Relaxed structures from a DFT study of the hcp Ru(0001) / 4 atomic planes of Mo2N (fcc metal with ordered N in half of its octahedral holes)(001) / hcp Ru(0001) junction

They can include metastable forms and reference structures, such as a clean host or a free molecule. Learned potentials proposed many of the starting structures, and made any amorphous part.

The stack (Mo48N24Ru170), relaxed in r2SCAN under constraints:
242
Lattice="9.6716 0 0 4.0187 11.1671 0 0 0 41" pbc="T T F"
Ru 5.575 0.217 6.5
Ru 2.967 0.874 6.5
Ru 10.03 1.531 6.5
Ru 7.422 2.188 6.5
Ru 4.814 2.845 6.5
Ru 2.206 3.502 6.5
Ru 9.269 4.158 6.5
Ru 6.661 4.815 6.5
Ru 4.053 5.472 6.5
Ru 11.116 6.129 6.5
Ru 8.508 6.786 6.5
Ru 5.9 7.443 6.5
Ru 3.292 8.1 6.5
Ru 10.355 8.757 6.5
Ru 7.747 9.414 6.5
Ru 5.139 10.07 6.5
Ru 12.202 10.727 6.5
Ru 0.003 0.002 8.629
Ru 7.067 0.659 8.629
Ru 4.458 1.316 8.629
Ru 1.85 1.973 8.629
Ru 8.914 2.629 8.629
Ru 6.305 3.286 8.629
Ru 3.697 3.943 8.629
Ru 10.761 4.6 8.629
Ru 8.152 5.257 8.629
Ru 5.544 5.914 8.629
Ru 2.936 6.571 8.629
Ru 9.999 7.228 8.629
Ru 7.391 7.885 8.629
Ru 4.783 8.541 8.629
Ru 11.846 9.198 8.629
Ru 9.238 9.855 8.629
Ru 6.63 10.512 8.629
Ru 4.814 2.827 10.741
Ru 2.203 3.481 10.735
Ru 9.267 4.149 10.732
Ru 6.662 4.813 10.738
Ru 4.055 5.481 10.745
Ru 11.112 6.149 10.742
Ru 5.901 7.456 10.748
Ru 5.575 0.213 10.784
Ru 2.971 0.873 10.784
Ru 10.035 1.523 10.776
Ru 7.422 2.176 10.75
Ru 8.499 6.804 10.761
Ru 3.286 8.111 10.758
Ru 10.35 8.762 10.762
Ru 7.746 9.414 10.768
Ru 5.138 10.075 10.761
Ru 12.197 10.728 10.764
Ru 6.306 3.284 12.844
Ru 3.678 3.939 12.81
Ru 10.776 4.615 12.794
Ru 8.162 5.256 12.826
Ru 5.563 5.926 12.835
Ru 0.004 0.013 12.908
Ru 7.06 0.668 12.923
Ru 4.456 1.317 12.922
Ru 1.856 1.97 12.931
Ru 8.91 2.625 12.868
Ru 2.932 6.575 12.852
Ru 9.986 7.215 12.879
Ru 7.374 7.88 12.905
Ru 4.759 8.521 12.887
Ru 11.824 9.178 12.907
Ru 9.227 9.859 12.943
Ru 6.651 10.531 12.924
Ru 4.804 2.906 14.925
Ru 9.295 4.169 14.859
Ru 6.696 4.763 14.915
Ru 4.082 5.449 14.902
Ru 5.129 10.103 14.939
Ru 12.192 10.755 14.949
Ru 7.434 2.271 15.031
Ru 2.224 3.613 14.968
Ru 11.149 6.092 15.028
Ru 5.841 7.446 15.047
Ru 10.31 8.723 15.041
Ru 7.737 9.418 15.031
Ru 8.446 6.731 15.101
Ru 3.235 8.075 15.106
Ru 5.579 0.198 15.181
Ru 2.948 0.81 15.22
Ru 9.989 1.535 15.168
N 8.088 5.878 17.131
Mo 1.359 0.265 17.212
Mo 7.997 1.105 17.228
Mo 5.097 2.056 17.219
Mo 3.094 5.831 17.212
Mo 4.353 8.618 17.232
Mo 11.17 9.48 17.189
N 9.897 2.084 17.32
Mo 2.204 2.981 17.336
Mo 8.726 3.91 17.295
Mo 5.89 4.916 17.309
Mo 9.997 6.768 17.281
Mo 7.166 7.754 17.258
N 6.03 0.148 17.362
Mo 8.103 10.457 17.401
N 4.08 3.973 17.535
N 13.071 10.442 17.503
N 6.183 9.565 17.585
Mo 6.986 3.025 19.132
Mo 10.872 4.9 19.052
Mo 5.12 6.768 19.128
Mo 9.123 8.563 19.125
Mo 3.143 1.18 19.179
Mo 11.934 7.661 19.227
Mo 7.997 5.793 19.292
N 1.176 0.231 19.41
N 5.071 2.098 19.381
N 8.983 3.962 19.436
N 3.16 5.821 19.402
N 7.084 7.666 19.399
N 10.982 9.511 19.395
Mo 6.03 0.225 19.485
Mo 9.901 2.096 19.466
Mo 4.118 3.977 19.549
Mo 12.928 10.436 19.504
Mo 6.169 9.55 19.604
Mo 6.051 4.882 21.134
Mo 8.131 10.464 21.087
Mo 7.945 1.165 21.236
N 10.907 4.905 21.162
N 3.138 1.174 21.311
Mo 2.147 3.035 21.265
N 7.036 3.039 21.264
N 5.125 6.739 21.295
Mo 9.971 6.733 21.323
Mo 4.263 8.618 21.259
N 9.041 8.588 21.252
Mo 1.156 0.242 21.514
Mo 5.094 2.101 21.51
Mo 8.972 3.978 21.541
Mo 7.092 7.673 21.539
Mo 11.048 9.542 21.518
Mo 3.152 5.805 21.561
N 12.932 10.469 21.613
N 8.115 10.481 23.105
N 6.053 4.869 23.173
Mo 5.966 0.223 23.343
Mo 4.175 3.918 23.283
Mo 10.807 4.87 23.335
Mo 6.258 9.556 23.276
N 7.936 1.145 23.385
Mo 9.946 2.069 23.387
N 2.177 3.014 23.416
Mo 7.143 3.051 23.437
Mo 7.895 5.859 23.373
Mo 11.944 7.71 23.388
Mo 9.054 8.643 23.382
N 4.263 8.651 23.367
Mo 3.188 1.148 23.458
Mo 5.024 6.72 23.483
N 9.994 6.77 23.485
Mo 12.937 10.512 23.636
Ru 7.391 1.012 25.498
Ru 4.766 1.688 25.544
Ru 2.12 2.419 25.52
Ru 10.272 7.601 25.506
Ru 5.026 8.917 25.488
Ru 7.661 8.311 25.586
Ru 0.371 0.381 25.677
Ru 9.191 3.094 25.659
Ru 4.01 4.38 25.718
Ru 3.224 6.927 25.73
Ru 12.103 9.431 25.722
Ru 9.533 10.152 25.665
Ru 6.911 10.814 25.657
Ru 6.567 3.718 25.758
Ru 11.091 4.992 25.823
Ru 8.468 5.594 25.761
Ru 5.874 6.277 25.784
Ru 5.872 0.603 27.725
Ru 3.275 1.253 27.732
Ru 7.713 2.553 27.747
Ru 12.497 11.105 27.736
Ru 10.319 1.924 27.755
Ru 5.09 3.197 27.789
Ru 2.516 3.862 27.828
Ru 8.789 7.172 27.804
Ru 6.179 7.834 27.793
Ru 3.576 8.472 27.809
Ru 10.62 9.13 27.797
Ru 8.035 9.782 27.773
Ru 5.433 10.447 27.756
Ru 9.584 4.524 27.86
Ru 6.982 5.194 27.87
Ru 4.356 5.851 27.855
Ru 11.413 6.522 27.856
Ru 0.292 0.381 29.914
Ru 7.357 1.027 29.893
Ru 4.754 1.68 29.911
Ru 2.145 2.33 29.901
Ru 9.205 2.987 29.921
Ru 6.598 3.644 29.919
Ru 3.999 4.311 29.925
Ru 11.065 4.973 29.941
Ru 8.456 5.643 29.939
Ru 5.844 6.3 29.935
Ru 3.232 6.953 29.934
Ru 10.287 7.613 29.911
Ru 7.678 8.269 29.911
Ru 5.073 8.931 29.912
Ru 12.136 9.586 29.918
Ru 9.529 10.244 29.92
Ru 6.921 10.897 29.903
Ru 5.869 0.594 32.044
Ru 3.261 1.251 32.044
Ru 10.324 1.908 32.044
Ru 7.716 2.565 32.044
Ru 5.108 3.222 32.044
Ru 2.5 3.879 32.044
Ru 9.563 4.536 32.044
Ru 6.955 5.193 32.044
Ru 4.347 5.85 32.044
Ru 11.41 6.506 32.044
Ru 8.802 7.163 32.044
Ru 6.194 7.82 32.044
Ru 3.585 8.477 32.044
Ru 10.649 9.134 32.044
Ru 8.041 9.791 32.044
Ru 5.432 10.448 32.044
Ru 12.496 11.105 32.044
Ru 0.297 0.379 34.173
Ru 7.361 1.036 34.173
Ru 4.752 1.693 34.173
Ru 2.144 2.35 34.173
Ru 9.208 3.007 34.173
Ru 6.599 3.664 34.173
Ru 3.991 4.321 34.173
Ru 11.055 4.977 34.173
Ru 8.446 5.634 34.173
Ru 5.838 6.291 34.173
Ru 3.23 6.948 34.173
Ru 10.293 7.605 34.173
Ru 7.685 8.262 34.173
Ru 5.077 8.919 34.173
Ru 12.14 9.576 34.173
Ru 9.532 10.233 34.173
Ru 6.924 10.889 34.173

The stack (Mo48N24Ru170), relaxed in r2SCAN under constraints:
242
Lattice="9.6716 0 0 4.0187 11.1671 0 0 0 41" pbc="T T F"
Ru 5.575 0.217 6.5
Ru 2.967 0.874 6.5
Ru 10.03 1.531 6.5
Ru 7.422 2.188 6.5
Ru 4.814 2.845 6.5
Ru 2.206 3.502 6.5
Ru 9.269 4.158 6.5
Ru 6.661 4.815 6.5
Ru 4.053 5.472 6.5
Ru 11.116 6.129 6.5
Ru 8.508 6.786 6.5
Ru 5.9 7.443 6.5
Ru 3.292 8.1 6.5
Ru 10.355 8.757 6.5
Ru 7.747 9.414 6.5
Ru 5.139 10.07 6.5
Ru 12.202 10.727 6.5
Ru 0.003 0.002 8.629
Ru 7.067 0.659 8.629
Ru 4.458 1.316 8.629
Ru 1.85 1.973 8.629
Ru 8.914 2.629 8.629
Ru 6.305 3.286 8.629
Ru 3.697 3.943 8.629
Ru 10.761 4.6 8.629
Ru 8.152 5.257 8.629
Ru 5.544 5.914 8.629
Ru 2.936 6.571 8.629
Ru 9.999 7.228 8.629
Ru 7.391 7.885 8.629
Ru 4.783 8.541 8.629
Ru 11.846 9.198 8.629
Ru 9.238 9.855 8.629
Ru 6.63 10.512 8.629
Ru 11.119 6.114 10.741
Ru 8.506 6.779 10.744
Ru 5.9 7.434 10.745
Ru 3.283 8.103 10.739
Ru 10.35 8.76 10.735
Ru 7.735 9.416 10.737
Ru 12.197 10.745 10.749
Ru 5.574 0.237 10.765
Ru 2.964 0.895 10.761
Ru 10.032 1.545 10.786
Ru 7.421 2.194 10.785
Ru 4.82 2.848 10.786
Ru 2.213 3.492 10.766
Ru 9.269 4.139 10.764
Ru 6.659 4.795 10.752
Ru 4.056 5.451 10.752
Ru 5.127 10.084 10.751
Ru 2.947 6.565 12.835
Ru 10.013 7.216 12.821
Ru 7.391 7.87 12.834
Ru 4.788 8.524 12.796
Ru 11.833 9.213 12.818
Ru 9.211 9.842 12.815
Ru 6.604 10.536 12.844
Ru 9.654 0.026 12.912
Ru 7.088 0.675 12.933
Ru 4.452 1.331 12.935
Ru 3.699 3.938 12.943
Ru 10.765 4.591 12.888
Ru 8.146 5.261 12.865
Ru 5.555 5.918 12.853
Ru 1.847 1.974 12.972
Ru 8.9 2.625 12.968
Ru 6.305 3.274 12.982
Ru 5.571 0.174 14.945
Ru 11.118 6.115 14.949
Ru 3.269 8.095 14.919
Ru 10.329 8.75 14.909
Ru 7.689 9.414 14.892
Ru 5.108 9.994 14.945
Ru 3.006 0.828 15.043
Ru 9.277 4.252 14.989
Ru 6.668 4.911 15.001
Ru 4.041 5.589 14.982
Ru 8.533 6.774 14.995
Ru 12.195 10.671 15.027
Ru 2.175 3.585 15.053
Ru 5.896 7.408 15.082
Ru 10.061 1.513 15.205
Ru 7.394 2.178 15.219
Ru 4.807 2.886 15.185
Mo 8.82 9.546 17.077
Mo 5.317 1.174 17.226
Mo 9.13 3.028 17.24
Mo 7.285 6.658 17.237
Mo 11.479 8.648 17.159
Mo 5.364 10.496 17.206
Mo 2.416 2.109 17.268
Mo 6.339 3.947 17.336
Mo 3.33 4.811 17.253
Mo 4.394 7.524 17.26
Mo 8.232 0.292 17.443
N 0.543 1.197 17.378
N 4.421 3.031 17.368
Mo 10.162 5.802 17.367
N 2.453 6.713 17.54
N 8.245 4.89 17.571
N 10.483 10.522 17.565
N 7.084 9.817 17.851
Mo 3.424 0.15 19.128
Mo 5.351 5.823 19.083
Mo 9.3 7.655 19.075
Mo 7.256 2.112 19.201
Mo 1.473 3.945 19.186
Mo 6.319 8.571 19.206
Mo 3.559 9.517 19.15
N 5.31 1.158 19.378
N 9.196 3.058 19.393
N 3.44 4.889 19.428
N 7.286 6.792 19.422
N 11.219 8.599 19.373
Mo 0.477 1.176 19.516
Mo 4.341 3.022 19.517
N 5.414 10.478 19.525
Mo 8.245 4.922 19.576
Mo 2.449 6.728 19.563
Mo 10.329 10.478 19.59
Mo 8.231 0.243 21.111
N 3.356 0.21 21.195
N 5.366 5.837 21.189
Mo 10.194 5.834 21.171
N 9.247 7.699 21.229
Mo 2.391 2.064 21.268
N 7.249 2.103 21.32
N 1.484 3.959 21.308
Mo 6.264 3.974 21.325
Mo 4.385 7.647 21.345
N 3.505 9.53 21.275
Mo 8.407 9.578 21.385
Mo 5.29 1.181 21.501
Mo 9.219 3.025 21.528
Mo 11.196 8.614 21.519
Mo 3.452 4.899 21.556
Mo 7.311 6.774 21.565
Mo 5.419 10.494 21.593
N 8.182 0.248 23.131
N 10.204 5.823 23.21
Mo 3.353 0.23 23.342
Mo 10.045 1.143 23.348
Mo 8.378 4.832 23.348
Mo 5.504 5.854 23.348
Mo 12.067 6.786 23.337
Mo 10.345 10.517 23.297
N 2.36 2.069 23.406
Mo 4.351 2.966 23.412
Mo 9.17 7.724 23.4
Mo 6.338 8.676 23.415
Mo 13.106 9.568 23.408
Mo 7.258 2.093 23.458
N 6.286 3.942 23.478
Mo 1.601 3.967 23.46
N 4.447 7.69 23.493
N 8.368 9.595 23.509
Ru 1.659 1.931 25.531
Ru 6.057 3.3 25.532
Ru 4.551 8.48 25.526
Ru 8.687 2.582 25.592
Ru 11.587 9.225 25.561
Ru 8.997 9.821 25.573
Ru 6.815 0.581 25.668
Ru 4.234 1.25 25.663
Ru 3.427 3.984 25.678
Ru 7.881 5.281 25.731
Ru 7.124 7.795 25.709
Ru 6.363 10.437 25.668
Ru 13.454 11.064 25.677
Ru 10.468 4.622 25.756
Ru 5.284 5.881 25.838
Ru 2.695 6.482 25.764
Ru 9.784 7.163 25.776
Ru 5.323 0.196 27.749
Ru 2.717 0.844 27.742
Ru 7.187 2.162 27.746
Ru 9.786 1.508 27.751
Ru 4.56 2.811 27.764
Ru 1.945 3.464 27.767
Ru 8.996 4.108 27.804
Ru 6.405 4.774 27.838
Ru 5.656 7.42 27.84
Ru 3.032 8.073 27.798
Ru 10.099 8.721 27.772
Ru 7.48 9.381 27.77
Ru 4.881 10.036 27.77
Ru 11.944 10.683 27.769
Ru 3.797 5.426 27.889
Ru 10.885 6.1 27.875
Ru 8.262 6.753 27.85
Ru 6.812 0.632 29.904
Ru 4.199 1.28 29.916
Ru 1.596 1.93 29.903
Ru 8.659 2.586 29.923
Ru 6.052 3.232 29.907
Ru 3.44 3.886 29.929
Ru 10.502 4.552 29.927
Ru 7.901 5.216 29.93
Ru 5.297 5.882 29.947
Ru 2.688 6.554 29.947
Ru 9.746 7.208 29.94
Ru 7.141 7.862 29.93
Ru 4.526 8.522 29.906
Ru 11.587 9.172 29.906
Ru 8.981 9.832 29.897
Ru 6.377 10.484 29.913
Ru 13.438 11.14 29.912
Ru 5.321 0.185 32.047
Ru 2.713 0.842 32.047
Ru 9.776 1.499 32.047
Ru 7.168 2.156 32.047
Ru 4.56 2.813 32.047
Ru 1.952 3.47 32.047
Ru 9.015 4.127 32.047
Ru 6.407 4.784 32.047
Ru 3.799 5.44 32.047
Ru 10.862 6.097 32.047
Ru 8.254 6.754 32.047
Ru 5.646 7.411 32.047
Ru 3.037 8.068 32.047
Ru 10.101 8.725 32.047
Ru 7.493 9.382 32.047
Ru 4.884 10.039 32.047
Ru 11.948 10.696 32.047
Ru 6.813 0.627 34.176
Ru 4.204 1.284 34.176
Ru 1.596 1.941 34.176
Ru 8.66 2.598 34.176
Ru 6.051 3.254 34.176
Ru 3.443 3.911 34.176
Ru 10.507 4.568 34.176
Ru 7.898 5.225 34.176
Ru 5.29 5.882 34.176
Ru 2.682 6.539 34.176
Ru 9.745 7.196 34.176
Ru 7.137 7.853 34.176
Ru 4.529 8.51 34.176
Ru 11.592 9.166 34.176
Ru 8.984 9.823 34.176
Ru 6.376 10.48 34.176
Ru 13.439 11.137 34.176

The stack (Mo48N24Ru169), relaxed in r2SCAN under constraints:
241
Lattice="9.6716 0 0 4.0187 11.1671 0 0 0 41" pbc="T T F"
Ru 5.575 0.217 6.5
Ru 2.967 0.874 6.5
Ru 10.03 1.531 6.5
Ru 7.422 2.188 6.5
Ru 4.814 2.845 6.5
Ru 2.206 3.502 6.5
Ru 9.269 4.158 6.5
Ru 6.661 4.815 6.5
Ru 4.053 5.472 6.5
Ru 11.116 6.129 6.5
Ru 8.508 6.786 6.5
Ru 5.9 7.443 6.5
Ru 3.292 8.1 6.5
Ru 10.355 8.757 6.5
Ru 7.747 9.414 6.5
Ru 5.139 10.07 6.5
Ru 12.202 10.727 6.5
Ru 0.003 0.002 8.629
Ru 7.067 0.659 8.629
Ru 4.458 1.316 8.629
Ru 1.85 1.973 8.629
Ru 8.914 2.629 8.629
Ru 6.305 3.286 8.629
Ru 3.697 3.943 8.629
Ru 10.761 4.6 8.629
Ru 8.152 5.257 8.629
Ru 5.544 5.914 8.629
Ru 2.936 6.571 8.629
Ru 9.999 7.228 8.629
Ru 7.391 7.885 8.629
Ru 4.783 8.541 8.629
Ru 11.846 9.198 8.629
Ru 9.238 9.855 8.629
Ru 6.63 10.512 8.629
Ru 5.58 0.233 10.743
Ru 2.969 0.902 10.742
Ru 7.421 2.202 10.749
Ru 3.29 8.086 10.747
Ru 10.356 8.74 10.736
Ru 7.742 9.392 10.727
Ru 5.132 10.066 10.728
Ru 12.2 10.734 10.742
Ru 10.028 1.554 10.765
Ru 4.812 2.858 10.771
Ru 2.209 3.508 10.762
Ru 9.268 4.156 10.772
Ru 6.661 4.814 10.768
Ru 4.05 5.471 10.767
Ru 11.12 6.122 10.785
Ru 8.512 6.781 10.772
Ru 5.904 7.429 10.774
Ru 0.007 0.012 12.828
Ru 4.772 8.525 12.845
Ru 11.846 9.195 12.827
Ru 9.219 9.852 12.791
Ru 6.64 10.526 12.77
Ru 7.085 0.677 12.859
Ru 4.467 1.32 12.892
Ru 1.845 1.976 12.904
Ru 8.891 2.621 12.925
Ru 6.292 3.279 12.92
Ru 3.689 3.943 12.937
Ru 10.755 4.59 12.934
Ru 8.155 5.271 12.914
Ru 5.543 5.916 12.918
Ru 2.945 6.573 12.919
Ru 9.997 7.224 12.91
Ru 7.394 7.876 12.894
Ru 5.162 10.068 14.826
Ru 5.616 0.161 14.906
Ru 10.326 8.792 14.889
Ru 7.738 9.481 14.915
Ru 12.231 10.669 14.929
Ru 2.985 0.803 14.975
Ru 2.173 3.541 15.01
Ru 9.255 4.202 15.014
Ru 6.642 4.885 15.009
Ru 4.054 5.503 15.025
Ru 3.31 8.16 14.991
Ru 10.011 1.485 15.138
Ru 7.378 2.199 15.083
Ru 4.74 2.846 15.132
Ru 11.103 6.118 15.128
Ru 8.5 6.718 15.14
Ru 5.873 7.47 15.175
Mo 4.766 0.798 17.184
N 9.75 0.817 17.171
Mo 2.016 1.768 17.246
N 4.024 2.698 17.241
Mo 8.773 2.669 17.205
N 5.912 8.207 17.223
Mo 10.84 8.17 17.224
Mo 6.01 3.619 17.314
Mo 6.941 6.341 17.315
N 11.691 6.315 17.252
Mo 4.036 7.19 17.311
Mo 7.966 9.108 17.308
Mo 4.784 10.021 17.261
Mo 11.638 11.068 17.286
Mo 3.028 4.504 17.377
Mo 9.735 5.392 17.382
N 9.826 10.079 17.457
N 7.856 4.51 17.579
Mo 6.922 11.007 19.002
Mo 6.801 1.735 19.114
Mo 10.744 3.558 19.139
Mo 8.857 7.275 19.135
Mo 12.721 9.11 19.097
N 4.866 0.765 19.322
Mo 9.772 0.785 19.316
N 8.782 2.642 19.341
Mo 4.954 5.429 19.309
Mo 4.001 2.678 19.382
Mo 11.739 6.333 19.399
Mo 5.928 8.197 19.362
N 10.779 8.202 19.385
N 5.027 10.072 19.389
N 2.996 4.482 19.505
N 6.897 6.363 19.468
Mo 9.855 10.078 19.487
Mo 7.837 4.509 19.602
Mo 11.804 11.009 21.01
N 6.967 11.019 21.093
Mo 1.962 1.662 21.18
N 6.846 1.706 21.233
Mo 5.882 3.558 21.217
N 10.753 3.56 21.234
Mo 9.772 5.406 21.216
N 8.86 7.297 21.238
Mo 7.929 9.188 21.244
N 12.766 9.164 21.197
Mo 4.005 7.307 21.252
Mo 4.899 0.786 21.433
Mo 8.819 2.617 21.453
Mo 10.788 8.217 21.504
Mo 5.032 10.1 21.477
Mo 3.067 4.536 21.579
N 4.962 5.437 21.583
Mo 6.894 6.366 21.594
N 11.791 11.036 23.022
Mo 9.928 10.14 23.2
Mo 6.997 11.008 23.229
Mo 9.65 0.766 23.289
N 1.955 1.643 23.323
Mo 3.966 2.59 23.347
Mo 10.906 3.527 23.33
Mo 7.921 4.435 23.259
N 9.778 5.373 23.322
Mo 11.686 6.357 23.306
Mo 5.925 8.298 23.299
Mo 12.711 9.216 23.326
Mo 6.884 1.713 23.376
N 5.844 3.587 23.35
N 4.049 7.276 23.428
Mo 8.759 7.325 23.376
N 7.958 9.189 23.373
Mo 5.181 5.517 23.786
Ru 1.269 1.712 25.447
Ru 5.646 3.096 25.39
Ru 4.142 8.197 25.428
Ru 8.544 9.54 25.439
Ru 3.828 0.978 25.549
Ru 8.295 2.322 25.472
Ru 3.036 3.777 25.513
Ru 9.974 4.462 25.494
Ru 11.178 8.989 25.489
Ru 6.42 0.32 25.56
Ru 7.41 5.114 25.614
Ru 6.687 7.522 25.617
Ru 5.969 10.239 25.567
Ru 13.056 10.765 25.563
Ru 2.328 6.276 25.706
Ru 9.432 6.967 25.712
Ru 2.321 0.62 27.634
Ru 9.393 1.272 27.621
Ru 6.783 1.94 27.599
Ru 4.165 2.598 27.6
Ru 1.534 3.258 27.608
Ru 8.61 3.875 27.64
Ru 8.937 11.121 27.642
Ru 5.976 4.563 27.688
Ru 3.458 5.193 27.726
Ru 7.873 6.526 27.737
Ru 5.242 7.127 27.703
Ru 12.318 7.847 27.699
Ru 9.694 8.509 27.692
Ru 7.074 9.159 27.661
Ru 4.485 9.792 27.666
Ru 11.543 10.457 27.672
Ru 10.487 5.843 27.757
Ru 6.414 0.409 29.784
Ru 3.807 1.06 29.784
Ru 1.202 1.714 29.772
Ru 8.261 2.36 29.79
Ru 5.654 3.011 29.776
Ru 3.046 3.664 29.789
Ru 10.102 4.318 29.793
Ru 7.502 4.976 29.795
Ru 4.904 5.643 29.805
Ru 2.301 6.307 29.819
Ru 9.359 6.973 29.817
Ru 6.739 7.627 29.799
Ru 4.142 8.277 29.789
Ru 11.195 8.943 29.791
Ru 8.577 9.601 29.784
Ru 5.979 10.252 29.787
Ru 13.043 10.914 29.79
Ru 2.317 0.611 31.916
Ru 9.38 1.268 31.916
Ru 6.772 1.925 31.916
Ru 4.164 2.581 31.916
Ru 1.556 3.238 31.916
Ru 8.619 3.895 31.916
Ru 6.011 4.552 31.916
Ru 3.403 5.209 31.916
Ru 10.466 5.866 31.916
Ru 7.858 6.523 31.916
Ru 5.25 7.18 31.916
Ru 12.313 7.837 31.916
Ru 9.705 8.493 31.916
Ru 7.097 9.15 31.916
Ru 4.489 9.807 31.916
Ru 11.552 10.464 31.916
Ru 8.944 11.121 31.916
Ru 6.417 0.395 34.046
Ru 3.809 1.052 34.046
Ru 1.2 1.709 34.046
Ru 8.264 2.366 34.046
Ru 5.656 3.023 34.046
Ru 3.047 3.68 34.046
Ru 10.111 4.337 34.046
Ru 7.503 4.994 34.046
Ru 4.894 5.651 34.046
Ru 2.286 6.307 34.046
Ru 9.35 6.964 34.046
Ru 6.741 7.621 34.046
Ru 4.133 8.278 34.046
Ru 11.197 8.935 34.046
Ru 8.588 9.592 34.046
Ru 5.98 10.249 34.046
Ru 13.044 10.906 34.046
